Relaxed structures from a DFT study of the reaction SiH3Cl(g) → SiH3* + Cl* (dissociative adsorption) at two neighbouring top atoms (bare Si and bare Si) on otherwise H-covered Si(111)

They can include metastable forms and reference structures, such as a clean host or a free molecule. Learned potentials proposed many of the starting structures, and made any amorphous part.

A slab (ClH19Si73), relaxed in r2SCAN+rVV10 with the first 27 atoms held:
93
Lattice="11.5311 0 0 -5.7655 9.9862 0 0 0 30" pbc="T T F"
H 0 0 6
H 3.844 0 6
H 7.687 0 6
H -1.922 3.329 6
H 1.922 3.329 6
H 5.765 3.329 6
H -3.844 6.657 6
H 0 6.657 6
H 3.844 6.657 6
Si 0 0 7.49
Si 3.844 0 7.49
Si 7.687 0 7.49
Si -1.922 3.329 7.49
Si 1.922 3.329 7.49
Si 5.765 3.329 7.49
Si -3.844 6.657 7.49
Si 0 6.657 7.49
Si 3.844 6.657 7.49
Si 0 2.219 8.275
Si 3.844 2.219 8.275
Si 7.687 2.219 8.275
Si -1.922 5.548 8.275
Si 1.922 5.548 8.275
Si 5.766 5.548 8.275
Si -3.844 8.877 8.275
Si 0 8.877 8.275
Si 3.844 8.877 8.275
Si 0 2.22 10.627
Si 3.844 2.219 10.625
Si 7.688 2.218 10.624
Si -1.92 5.547 10.625
Si 1.921 5.548 10.626
Si 5.765 5.546 10.62
Si -3.842 8.878 10.621
Si 0.001 8.876 10.624
Si 3.843 8.877 10.624
Si 1.922 1.11 11.412
Si 5.767 1.109 11.411
Si 9.61 1.109 11.414
Si 0.001 4.438 11.418
Si 3.844 4.438 11.409
Si 7.688 4.438 11.404
Si -1.921 7.767 11.406
Si 1.922 7.766 11.414
Si 5.768 7.765 11.398
Si 5.769 7.763 13.746
Si 1.921 1.108 13.767
Si 5.768 1.108 13.764
Si 9.611 1.109 13.77
Si -0.001 4.439 13.776
Si 3.846 4.44 13.763
Si 7.685 4.439 13.754
Si -1.922 7.769 13.758
Si 1.923 7.766 13.77
Si 5.768 3.328 14.544
Si 9.603 3.33 14.55
Si -3.843 6.657 14.539
Si 3.851 6.659 14.544
Si -1.92 9.985 14.547
Si 5.767 9.976 14.544
Si 1.926 3.33 14.552
Si -0.002 6.66 14.553
Si 1.924 9.985 14.555
Si 1.938 3.323 16.923
Si 5.775 3.328 16.894
Si 9.605 3.33 16.908
Si -3.842 6.657 16.888
Si 0.001 6.657 16.914
Si 3.855 6.658 16.902
Si -1.917 9.981 16.898
Si 1.927 9.984 16.908
Si 5.768 9.966 16.901
Si 0.004 2.206 17.559
Si 1.933 5.549 17.6
Si 3.864 2.209 17.666
Si 7.689 2.216 17.672
Si 5.774 5.544 17.661
Si -1.925 5.55 17.665
Si -3.835 8.871 17.665
Si 0.005 8.877 17.67
Si 3.844 8.872 17.675
H 3.887 2.203 19.161
H 7.675 2.223 19.166
H 5.782 5.545 19.156
H -1.957 5.569 19.159
H -3.835 8.865 19.161
H -0.002 8.883 19.166
H 3.846 8.862 19.169
H -0.053 4.138 20.113
H 1.661 2.458 20.501
Cl 10.476 1.558 20.995
Si 0.387 3.029 20.988
H 0.534 3.505 22.382
